Relaxed structures: Fd-3m Ge(110) on Fm-3m Ba2MgWO6(110)

2 cells of Ge(110) on 1 of Ba2MgWO6(110), with [001] along [1-10]; the film is strained by +0.9% and +0.9% in the plane and −0.4% along its normal. The learned potential PET-MAD placed the film on the substrate, for up to three pairs of terminations. DFT then relaxed up to 6 Å on each side of the interface, with the rest of the substrate held and the rest of the film rigid, and the same atoms of each slab alone.

The interface (Ba14Ge44H4Mg7O42W7), relaxed in r2SCAN+rVV10:
118
Lattice="5.7104 0 0 0 8.0757 0 0 0 56" pbc="T T F"
O 1.409 4.038 6.833
O 4.299 4.038 6.833
W 5.709 4.04 7.936
O 5.707 2.029 8.082
Ba 2.855 2.199 8.118
Ba 2.856 5.879 8.12
O 5.709 6.047 8.08
Mg 5.709 0.002 8.409
O 1.367 4.038 9.49
O 4.342 4.039 9.488
O 1.541 8.074 9.558
O 4.168 8.073 9.558
Ba 0.001 2.101 10.93
Mg 2.855 4.038 10.946
Ba 0 5.977 10.931
W 2.856 0.001 10.989
O 2.855 1.92 10.97
O 2.853 6.156 10.973
O 1.49 0 12.327
O 4.22 0 12.327
O 1.365 4.038 12.453
O 4.346 4.038 12.453
Mg 0 0 13.818
Ba 2.855 2.019 13.818
O 0 2.108 13.818
W 0 4.038 13.818
O 0 5.968 13.818
Ba 2.855 6.057 13.818
O 1.365 4.038 15.182
O 4.346 4.038 15.182
O 1.49 0 15.308
O 4.22 0 15.308
W 2.855 0 16.673
O 2.855 1.93 16.673
Ba 0 2.019 16.673
Mg 2.855 4.038 16.673
Ba 0 6.057 16.673
O 2.855 6.146 16.673
O 1.49 0 18.038
O 4.22 0 18.038
O 1.365 4.038 18.163
O 4.346 4.038 18.163
Mg 0 0 19.528
Ba 2.855 2.019 19.528
O 0 2.108 19.528
W 0 4.038 19.528
O 0 5.968 19.528
Ba 2.855 6.057 19.528
O 1.365 4.038 20.893
O 4.346 4.038 20.893
O 4.226 0.002 21.05
O 1.484 8.074 21.05
W 2.855 0 22.41
O 2.838 1.922 22.388
Ba 5.709 2.02 22.368
Mg 2.855 4.038 22.39
Ba 0.001 6.056 22.367
O 2.872 6.154 22.388
O 4.189 0.041 23.804
O 1.52 8.036 23.803
O 1.42 4.029 23.88
O 4.288 4.047 23.88
Mg 5.71 0 25.125
O 0.081 2.112 25.055
O 5.627 5.965 25.055
W 5.709 4.038 25.159
Ba 2.849 2.061 25.329
Ba 2.86 6.015 25.329
O 4.428 3.746 26.592
O 1.279 4.331 26.593
Ge 0.852 0.905 27.84
Ge 4.854 7.173 27.84
Ge 5.109 2.979 28.255
Ge 0.597 5.099 28.255
Ge 2.061 0.951 29.991
Ge 3.456 2.968 30.042
Ge 2.251 5.11 30.042
Ge 3.645 7.127 29.99
Ge 0.701 1.004 32.017
Ge 4.995 3.023 31.985
Ge 0.711 5.055 31.985
Ge 5.005 7.075 32.017
Ge 2.144 1.01 33.993
Ge 3.562 3.03 33.993
Ge 2.144 5.048 33.993
Ge 3.562 7.067 33.993
Ge 0.706 1.011 35.985
Ge 5 3.029 35.985
Ge 0.706 5.049 35.985
Ge 5 7.067 35.985
Ge 2.144 1.01 37.977
Ge 3.562 3.03 37.978
Ge 2.144 5.048 37.977
Ge 3.562 7.067 37.978
Ge 0.706 1.011 39.97
Ge 5 3.029 39.97
Ge 0.706 5.049 39.97
Ge 5 7.067 39.97
Ge 2.144 1.01 41.962
Ge 3.562 3.03 41.962
Ge 2.144 5.048 41.962
Ge 3.562 7.067 41.962
Ge 0.709 1.013 43.953
Ge 5 3.033 43.952
Ge 0.709 5.051 43.953
Ge 5 7.071 43.952
Ge 2.148 1.015 45.943
Ge 3.561 3.034 45.943
Ge 2.148 5.053 45.943
Ge 3.561 7.072 45.943
Ge 0.686 1.02 47.897
Ge 5.026 3.039 47.895
Ge 0.686 5.058 47.897
Ge 5.026 7.077 47.895
H 1.574 1.017 49.156
H 4.142 3.037 49.157
H 1.574 5.055 49.156
H 4.142 7.075 49.157

The strained slab of Fd-3m Ge(110) alone (Ge44H4), relaxed in r2SCAN+rVV10:
48
Lattice="5.7104 0 0 0 8.0757 0 0 0 34.56" pbc="T T F"
Ge 4.767 3.031 6.573
Ge 4.766 7.069 6.572
Ge 0.278 1.012 7.336
Ge 0.278 5.051 7.335
Ge 3.588 3.03 8.812
Ge 3.588 7.068 8.812
Ge 2.163 1.011 8.851
Ge 2.163 5.049 8.851
Ge 4.979 3.029 10.845
Ge 4.979 7.066 10.845
Ge 0.692 1.01 10.861
Ge 0.692 5.048 10.861
Ge 2.14 1.007 12.854
Ge 3.557 3.026 12.854
Ge 2.14 5.045 12.854
Ge 3.557 7.064 12.854
Ge 0.702 1.007 14.846
Ge 4.995 3.026 14.846
Ge 0.702 5.045 14.846
Ge 4.995 7.064 14.846
Ge 2.14 1.007 16.838
Ge 3.557 3.026 16.839
Ge 2.14 5.045 16.838
Ge 3.557 7.064 16.839
Ge 0.702 1.007 18.831
Ge 4.995 3.026 18.831
Ge 0.702 5.045 18.831
Ge 4.995 7.064 18.831
Ge 2.14 1.007 20.823
Ge 3.557 3.026 20.823
Ge 2.14 5.045 20.823
Ge 3.557 7.064 20.823
Ge 0.704 1.01 22.814
Ge 4.995 3.029 22.813
Ge 0.704 5.048 22.814
Ge 4.995 7.067 22.813
Ge 2.144 1.012 24.804
Ge 3.557 3.031 24.804
Ge 2.144 5.05 24.804
Ge 3.557 7.069 24.804
Ge 0.682 1.017 26.758
Ge 5.022 3.035 26.756
Ge 0.682 5.055 26.758
Ge 5.022 7.073 26.756
H 1.57 1.013 28.017
H 4.138 3.034 28.018
H 1.57 5.051 28.017
H 4.138 7.072 28.018
